Relaxed structures: amorphous Hf42Nb35La18Si5 oxide

A learned potential made each cell by melting and quenching, and DFT then relaxed it at 0 K.

A cell of the glass, with its volume free (Hf14La6Nb12O69Si), relaxed in r2SCAN+rVV10:
102
Lattice="11.1585 0 0 0 11.1585 0 0 0 11.1585" pbc="T T T"
O 4.887 2.189 0.068
O 10.481 2.684 0.056
O 3.724 10.98 0.136
O 1.253 0.653 0.191
La 6.22 0.294 0.402
O 8.27 8.347 0.37
O 3.314 8.046 0.602
Hf 3.041 1.72 0.718
Hf 8.502 2.79 0.714
O 2.016 5.024 0.725
Hf 8.739 6.22 0.655
O 10.196 10.564 0.741
La 1.009 7.143 0.813
Hf 5.451 3.897 1.027
Hf 5.1 7.221 1.073
O 5.413 9.294 1.404
O 1.365 9.461 1.39
Nb -0.001 1.247 1.498
O 1.34 2.778 1.523
Nb 3.145 9.811 1.51
O 4.301 5.488 1.606
O 7.039 6.555 1.776
Nb 9.292 9.331 1.802
O 6.76 2.324 1.887
O 9.046 4.503 1.925
O 9.965 7.42 1.921
O 9.304 1.453 2.011
O 3.991 3.041 2.296
O 7.693 10.24 2.315
O 2.976 0.541 2.504
Hf 2.533 4.606 2.802
O 0.477 5.005 2.775
O 2.128 6.872 2.949
O 6.181 4.392 3.14
O 0.452 0.802 3.246
O 5.153 7.417 3.288
O 3.722 9.364 3.344
Hf 6.079 9.353 3.332
O 9.993 9.623 3.51
Nb 10.079 4.494 3.645
O 5.883 0.197 3.847
Hf 5.731 2.561 3.777
Hf 6.867 6.138 3.793
O 9.871 2.815 4.191
O 2.045 3.202 4.168
Nb 3.243 7.654 4.182
O 7.553 8.19 4.181
Hf 2.214 1.313 4.289
O 8.79 5.808 4.253
La 9.006 0.608 4.409
O 3.584 5.584 4.386
O 4.221 1.71 4.919
La 10.49 7.661 4.859
O 1.638 8.578 4.946
O 6.967 2.158 5.287
O 11.091 5.188 5.344
O 5.461 9.323 5.392
O 5.234 3.976 5.603
O 3.124 10.8 5.598
Nb 4.978 11.153 5.612
O 6.144 6.507 5.681
O 0.966 0.786 6.02
O 3.654 7.452 6.075
Nb 4.318 5.704 6.224
Nb 7.246 8.331 6.258
O 10.764 9.635 6.33
O 7.811 10.116 6.253
Nb 1.396 9.915 6.362
O 9.536 1.396 6.507
O 8.903 7.496 6.633
Nb 5.849 2.772 6.948
O 5.804 0.747 7.146
Si 11.052 1.551 7.075
Nb 0.524 5.023 7.132
O 2.675 4.95 7.057
O 0.459 3.051 7.198
O 0.456 7.01 7.173
O 4.219 2.715 7.88
O 6.528 7.917 7.922
O 4.978 5.429 8.016
O 1.943 9.666 8.048
O 6.98 3.606 8.143
O 10.139 5.197 8.138
La 8.359 0.287 8.333
O 10.919 0.721 8.474
Hf 10.045 7.233 8.457
Hf 3.353 4.149 8.94
O 9.078 9.14 8.874
O 1.385 4.851 9.226
Hf 6.529 5.315 9.365
O 8.347 6.471 9.661
Hf 7.331 8.494 9.716
O 6.685 10.32 9.653
O 0.069 7.891 9.937
La 0.515 10.176 9.856
O 2.41 2.856 10.243
O 4.851 4.583 10.299
O 5.936 7.048 10.418
O 7.952 1.524 10.462
Nb 0.784 4.017 10.906
O 7.329 4.443 11.12
O 10.591 5.389 11.128

A cell of the glass, with its volume free (Hf14La5Nb11O67Si2), relaxed in r2SCAN+rVV10:
99
Lattice="11.1575 0 0 0 11.1575 0 0 0 11.1575" pbc="T T T"
O 3.522 10.574 0.268
O 1.593 1.158 0.457
O 11.074 9.201 0.472
O 6.339 9.765 0.524
Si 4.05 3.652 0.699
O 9.865 6.578 0.744
O 9.445 1.405 0.882
O 0.105 3.63 0.92
O 2.013 6.792 0.912
O 4.295 2.084 0.977
O 7.973 3.715 0.997
Hf 7.944 10.777 0.953
O 5.918 6.464 1.208
La 4.206 8.367 1.215
Hf 0.432 5.759 1.451
Hf 8.051 6.035 1.592
Nb 9.634 2.979 1.753
Hf 3.257 0.648 1.961
O 3.928 4.503 2.056
O 1.758 9.959 2.068
Nb 11.125 9.19 2.304
O 9.4 10.101 2.264
O 9.671 5.036 2.685
O 7.921 7.661 2.718
O 4.476 10.374 2.698
O 7.398 0.441 2.929
O 0.037 7.434 2.86
O 6.997 5.016 3.083
Nb 5.278 5.568 3.052
O 1.052 4.978 3.328
O 9.87 2.199 3.394
O 4.278 7.238 3.362
O 2.018 1.162 3.461
O 4.612 1.537 3.63
Nb 5.764 0.125 3.901
Hf 9.331 0.311 3.956
O 11.117 10.399 4.059
Nb 10.68 5.609 4.379
O 4.716 4.476 4.482
O 5.904 9.196 4.464
La 2.755 3.176 4.635
Hf 7.708 7.976 4.635
Hf 1.751 10.819 4.833
O 3.106 9.351 4.913
O 8.535 9.858 4.946
O 6.127 6.658 5.106
O 9.353 6.944 5.101
Nb 4.47 8.111 5.174
O 10.288 4.203 5.358
O 0.721 6.705 5.595
O 6.242 0.362 5.667
O 9.017 1.137 5.732
O 3.622 6.447 6.015
O 2.259 1.213 6.079
O 7.226 4.063 6.282
Hf 5.584 4.952 6.324
O 1.587 4.235 6.38
O 4.213 3.436 6.746
O 1.108 10.208 6.682
Hf 7.916 10.868 6.711
O 7.701 8.522 6.829
Nb 1.995 5.936 6.851
La 10.451 8.138 7.029
O 5.046 8.43 6.972
La 9.088 3.309 7.181
O 9.744 10.346 7.665
Nb 1.976 0.373 7.813
Si 6.415 8.672 7.821
O 1.184 7.161 8.117
O 9.709 5.476 8.177
O 6.525 10.254 8.192
O 8.272 1.128 8.284
O 3.497 10.805 8.308
O 5.422 5.1 8.425
Hf 3.893 3.56 8.642
O 2.759 5.274 8.597
O 2.263 2.193 8.783
Nb 9.75 0.364 9.145
O 6.454 7.793 9.134
O 10.603 2.165 9.341
O 7.936 3.54 9.345
O 9.855 7.952 9.301
O 0.681 11.057 9.281
O 5.341 2.32 9.414
Nb 9.714 6.269 9.847
Hf 2.13 6.73 9.991
La 5.257 11.152 9.956
Hf 5.881 6.182 10.098
O 2.242 8.702 10.078
O 0.399 5.57 10.366
O 4.104 6.894 10.446
O 9.001 10.47 10.429
Hf 1.066 2.639 10.478
Nb 6.867 2.962 10.593
O 7.872 5.973 10.61
O 2.802 3.815 10.821
Hf 1.517 10.222 10.982
O 7.032 1.177 11.134
O 5.375 4.248 11.052

A cell of the glass, with its volume free (Hf13La7Nb11O68Si2), relaxed in r2SCAN+rVV10:
101
Lattice="11.0537 0 0 0 11.0537 0 0 0 11.0537" pbc="T T T"
O 7.119 1.753 0.054
O 9.833 2.523 0.217
Nb 2.849 2.982 0.381
O 3.147 6.358 0.374
Hf 9.445 9.866 0.365
O 2.431 1.147 0.549
O 9.792 5.132 0.623
Hf 0.04 6.88 0.617
O 5.604 7.755 0.624
O 7.447 9.898 0.632
Nb 6.271 3.547 0.714
La 7.609 6.529 0.848
O 1.122 8.515 0.87
O 1.033 3.286 1.021
O 9.442 7.986 1.219
Si 9.44 3.697 1.326
O 5.271 10.736 1.409
O 5.547 5.211 1.501
Hf 3.224 10.532 1.475
Hf 0.141 1.348 1.664
O 9.336 0.334 1.831
Hf 7.105 0.614 1.75
Nb 4.288 6.725 1.773
O 7.937 3.901 1.853
O 3.258 3.653 2.088
O 5.964 2.28 2.254
O 0.721 6.023 2.306
O 3.628 8.713 2.335
O 1.328 10.668 2.567
O 10.242 3.113 2.65
Hf 1.265 4.152 2.957
O 3.267 6.342 3.247
O 3.747 0.479 3.319
La 1.523 8.132 3.295
O 1.234 1.984 3.369
O 5.901 7.41 3.358
O 7.01 0.099 3.671
La 5.146 9.605 4.097
La 4.633 2.802 4.197
O 8.338 6.199 4.243
Nb 2.061 0.467 4.296
O 10.96 4.629 4.514
O 2.554 4.213 4.56
O 5.894 4.728 4.574
Nb 6.608 6.36 4.759
O 8.166 2.216 4.947
O 10.453 8.837 4.91
O 2.782 9.607 4.868
Nb 9.797 3.282 5.255
O 7.212 9.519 5.445
Nb 7.446 0.515 5.507
O 1.677 7 5.506
O 2.799 1.608 5.59
O 0.763 0.011 5.662
O 5.498 0.958 5.7
La 10.258 6.549 5.677
Nb 2.992 5.539 5.853
O 4.193 7.007 5.926
O 0.018 2.361 6.103
O 9.171 0.151 6.239
Nb 10.512 9.862 6.437
O 4.281 4.038 6.573
O 9.231 4.416 6.554
O 6.849 7.071 6.588
Hf 2.865 8.563 6.69
O 4.908 9.408 6.808
Nb 6.767 8.837 7.249
Hf 1.461 1.411 7.298
O 0.812 8.783 7.261
O 2.171 5.292 7.492
O 6.926 11.025 7.461
Hf 4.664 0.429 7.58
O 8.936 8.753 7.574
O 2.792 10.572 7.606
O 10.215 6.564 7.935
O 0.144 0.071 8.183
O 3.279 1.924 8.167
O 5.854 2.415 8.196
Nb 4.377 3.596 8.399
O 2.93 7.834 8.593
O 8.763 2.372 8.665
O 0.551 2.576 8.706
Si 9.467 7.727 8.784
O 4.606 5.321 9.001
La 9.585 4.609 9.125
O 6.514 8.718 9.076
Hf 7.238 1.182 9.178
O 5.397 0.108 9.439
Hf 2.656 6.017 9.421
Hf 10.29 1.337 9.517
La 1.526 9.524 9.592
O 8.488 6.827 9.708
O 2.644 3.934 9.801
O 8.767 10.98 9.765
O 10.327 8.621 9.851
O 0.729 6.094 9.995
O 7.301 4.398 10.47
O 4.724 2.967 10.749
Hf 5.593 9.523 10.724
O 3.568 9.679 10.768
O 0.069 0.11 11.017

A cell of the glass, with its volume free (Hf14La6Nb12O69Si), relaxed in r2SCAN+rVV10:
102
Lattice="11.1815 0 0 0 11.1815 0 0 0 11.1815" pbc="T T T"
O 7.532 6.4 0.041
O 4.751 3.392 0.074
O 7.843 3.604 0.361
La 3.902 9.823 0.42
O 3.669 6.026 0.507
Nb 1.866 6.71 0.514
O 6.493 9.201 0.516
Hf 6.108 1.925 0.583
O 1.85 11.104 0.818
O 0.345 2.063 1.204
O 10.61 8.301 1.236
O 7.877 1.114 1.327
Hf 9.5 2.598 1.283
O 9.989 4.557 1.537
Hf 7.922 5.333 1.578
O 2.477 8.073 1.737
Hf 1.432 3.687 1.926
O 1.122 5.811 2.071
Nb 6.625 9.005 2.317
Nb 1.289 0.501 2.442
O 3.307 4.234 2.464
O 7.17 7.242 2.523
O 4.769 8.826 2.531
O 10.45 0.16 2.59
O 5.306 2.122 2.559
O 6.361 4.531 2.56
Nb 10.404 9.228 2.754
O 8.535 9.702 2.803
O 2.165 2.024 2.931
O 6.321 10.923 3.089
Hf 8.25 0.59 3.215
O 8.963 2.464 3.188
Hf 10.724 5.746 3.343
O 1.064 9.836 3.336
O 3.292 10.956 3.338
Nb 4.79 3.964 3.448
O 8.8 5.521 3.511
Hf 2.934 8.85 3.511
O 0.309 3.784 3.675
O 10.43 7.748 3.902
Hf 4.859 0.812 4.061
O 4.776 5.626 4.386
O 2.089 7.316 4.493
La 7.171 6.485 4.769
O 7.311 1.401 4.906
O 4.29 2.666 4.913
O 6.887 8.829 4.964
O 4.204 8.561 5.12
O 0.171 5.604 5.27
O 10.326 10.314 5.368
O 10.069 2.008 5.522
Nb 0.091 3.701 5.649
Hf 3.582 6.711 5.737
O 1.406 2.08 5.753
O 6.907 4.188 5.814
Nb 8.173 2.747 5.893
O 5.323 11.062 5.855
La 0.233 7.952 6.141
Nb 0.077 0.499 6.154
Nb 5.689 9.249 6.298
O 9.548 4.2 6.431
O 8.927 6.892 6.447
O 1.683 10.496 6.384
O 3.739 4.884 6.669
O 5.548 6.932 6.781
Hf 3.063 3.001 6.984
O 2.353 7.389 7.132
O 1.148 4.008 7.219
Hf 5.679 4.813 7.442
O 3.348 1.062 7.582
O 8.003 2.175 7.612
O 3.891 9.599 7.574
Si 2.753 10.753 7.592
O 5.061 2.957 7.703
O 10.881 0.662 7.893
Nb 9.307 5.9 7.936
O 11.159 6.207 7.887
O 6.557 9.557 7.936
La 5.699 0.73 8.424
O 7.598 4.941 8.43
O 0.355 8.657 8.495
Hf 2.58 8.28 8.894
O 2.711 3.63 9.018
O 2.181 10.465 9.096
O 10.091 4.316 9.153
Hf 0.898 4.879 9.187
O 9.106 7.379 9.208
O 5.108 5.474 9.28
Hf 8.381 3.191 9.526
O 2.386 6.283 9.564
La 6.533 7.625 9.718
O 6.792 2.037 9.854
O 4.282 8.354 9.938
Nb 10.679 8.213 10.082
La 0.241 0.475 10.175
O 9.66 1.978 10.438
Nb 3.793 4.648 10.362
O 10.061 9.896 10.502
O 0.124 6.362 10.674
O 1.529 8.451 10.706
O 5.046 0.504 10.916
O 1.744 4.364 11.171

A cell of the glass, with its volume free (Hf14La5Nb11O67Si2), relaxed in r2SCAN+rVV10:
99
Lattice="11.0527 0 0 0 11.0527 0 0 0 11.0527" pbc="T T T"
La 7.283 7.79 0.045
O 10.417 3.174 0.267
O 9.52 5.926 0.386
O 8.171 1.066 0.64
O 4.969 1.546 0.598
Hf 0.097 7.542 0.631
Nb 3.454 8.711 0.555
O 2.475 1.983 0.899
O 10.847 0.783 0.996
O 1.483 4.394 1.439
O 4.523 3.929 1.475
Nb 2.954 5.397 1.481
O 2.411 7.266 1.526
Hf 3.642 0.409 1.626
O 8.011 4.034 1.605
Nb 6.321 4.726 1.724
O 10.432 9.129 1.741
Hf 0.706 2.477 1.874
O 7.66 9.046 1.906
O 1.874 10.389 1.861
O 4.29 9.484 1.999
Nb 9.656 5.145 2.2
O 6.346 6.49 2.341
O 0.016 6.464 2.378
Nb 0.225 10.478 2.687
O 10.351 3.591 3.003
O 3.458 5.406 3.288
O 3.772 0.843 3.505
O 0.151 1.225 3.491
O 8.702 5.941 3.504
Nb 7.582 9.585 3.603
O 1.812 3.083 3.662
O 6.221 4.27 3.675
O 6.241 10.731 3.805
La 4.085 3.039 4.072
O 0.621 9.434 4.184
O 9.131 10.57 4.224
La 1.752 6.8 4.287
Hf 6.856 6.054 4.416
O 7.019 8.147 4.732
Hf 0.225 3.136 4.892
O 0.366 5.132 5.041
O 2.678 8.694 5.306
La 4.41 10.201 5.253
O 5.411 6.151 5.812
Si 9.337 10.889 5.85
O 8.12 6.148 6.027
O 4.903 1.308 6.091
O 0.304 7.583 6.052
Nb 1.061 9.395 6.138
O 10.925 10.965 6.14
O 9.699 3.787 6.211
O 4.262 3.746 6.296
O 8.65 1.196 6.357
O 1.296 2.571 6.528
Hf 10.165 5.881 6.518
O 2.828 5.995 6.497
O 8.77 9.584 6.639
Si 4.289 5.352 6.658
Hf 7.436 7.897 6.98
O 5.818 9.207 6.966
O 2.352 10.516 7.072
O 6.688 3.359 7.431
Nb 5.044 2.3 7.587
Hf 8.66 2.771 7.595
O 9.361 7.417 7.802
O 0.192 5.314 8.068
O 0.459 9.09 8.149
O 4.622 5.267 8.254
Nb 1.309 2.384 8.382
O 5.49 0.564 8.604
O 3.396 2.347 8.608
O 6.704 6.849 8.554
O 3.563 8.733 8.613
O 10.43 2.614 8.786
La 2.387 6.387 8.826
Nb 9.551 9.11 8.758
O 8.615 4.577 8.885
O 7.616 9.112 8.86
Hf 5.405 9.566 8.894
Hf 6.567 4.933 9.027
Hf 2.048 10.01 9.076
O 1.321 0.813 9.338
O 8.079 1.803 9.332
O 9.86 10.884 9.515
O 1.623 3.734 9.646
O 5.585 3.056 9.723
Hf 10.501 4.684 9.868
O 9.697 8.266 10.39
Hf 6.515 1.072 10.459
O 0.779 6.098 10.46
Nb 9.652 1.368 10.643
Hf 3.707 3.077 10.624
O 1.602 8.614 10.599
O 6.295 10.175 10.643
O 3.459 10.42 10.648
O 3.525 5.118 10.691
O 4.823 7.872 10.744
O 6.488 5.448 10.944

A cell of the glass, with its volume free (Hf13La6Nb12O69Si2), relaxed in r2SCAN+rVV10:
102
Lattice="11.0805 0 0 0 11.0805 0 0 0 11.0805" pbc="T T T"
O 3.718 8.794 0.154
O 5.259 5.085 0.328
O 0.562 8.664 0.285
Hf 9.995 10.057 0.411
O 6.477 1.568 0.566
O 4.156 2.101 0.805
Nb 3.687 3.934 0.85
Nb 4.448 7.133 0.85
La 7.565 4.44 1.041
O 6.332 9.998 1.356
O 3.135 5.855 1.5
Hf 10.646 7.068 1.48
Hf 2.185 9.535 1.46
O 9.217 8.599 1.608
O 9.138 0.43 1.752
O 0.242 2.332 1.833
O 5.957 7.241 1.813
Nb 5.397 0.668 2.004
O 3.741 10.88 1.97
O 0.577 10.745 2.074
O 9.124 5.887 2.208
O 3.376 8.147 2.431
O 2.754 3.6 2.508
Nb 9.878 1.775 2.755
O 6.001 3.988 2.775
O 0.501 5.627 2.757
O 0.61 8.315 2.802
O 8.606 3.25 2.885
La 2.228 1.442 3.202
La 7.314 8.813 3.217
O 6.577 0.189 3.428
Hf 2.449 5.373 3.494
O 4.589 1.61 3.584
Nb 0.081 9.833 3.795
Nb 10.008 5.099 3.878
O 4.174 6.334 3.926
O 2.251 9.949 4.019
O 10.539 0.731 4.242
O 9.447 9.25 4.325
O 10.713 3.455 4.413
Nb 6.91 3.928 4.358
Nb 3.553 8.042 4.368
O 5.104 9.084 4.536
O 8.205 5.235 4.594
O 1.869 6.948 4.652
Hf 5.703 0.945 5.187
O 7.201 2.303 5.169
O 2.567 4.188 5.194
O 10.518 6.228 5.257
O 1.807 1.175 5.545
O 6.97 7.577 5.48
O 5.813 4.919 5.619
O 0.469 9.728 5.721
O 6.961 10.628 5.934
Si 6.118 6.403 6.196
Hf 0.668 7.533 6.235
O 4.286 10.802 6.215
O 4.71 2.417 6.336
O 4.675 7.225 6.344
Nb 2.361 10.615 6.252
O 2.61 8.55 6.354
La 10.989 2.577 6.589
Hf 5.783 9.154 6.609
La 9.192 10.067 6.621
Nb 3.463 3.678 6.749
O 8.867 3.84 7.401
O 10.583 8.415 7.611
O 9.668 0.996 7.719
O 2.112 2.875 7.675
O 1.417 6.493 7.748
O 4.046 5.175 7.842
O 6.631 6.29 7.762
O 7.476 8.893 7.789
Hf 3.342 7.257 8.04
O 1.992 10.856 8.025
O 4.533 8.981 8.206
O 9.702 6.297 8.566
O 6.894 1.235 8.746
O 10.952 3.438 8.932
Nb 9.398 4.455 8.98
Hf 8.083 7.522 9.078
O 2.133 8.434 9.191
O 3.797 1.085 9.263
Hf 5.607 5.309 9.303
O 5.367 3.381 9.447
Hf 0.241 7.602 9.417
Hf 8.799 1.263 9.505
Hf 3.415 10.075 9.578
O 4.327 6.758 9.844
Nb 5.496 1.569 9.911
La 1.507 1.819 9.949
O 7.609 5.568 9.948
O 9.575 8.599 9.951
O 5.425 10.573 10.177
O 8.638 3.117 10.308
O 10.504 0.604 10.352
O 6.79 8.253 10.454
O 8.099 10.608 10.504
O 2.499 3.897 10.62
O 10.953 6.173 10.828
Si 6.694 9.809 10.863
O 2.134 10.848 10.94
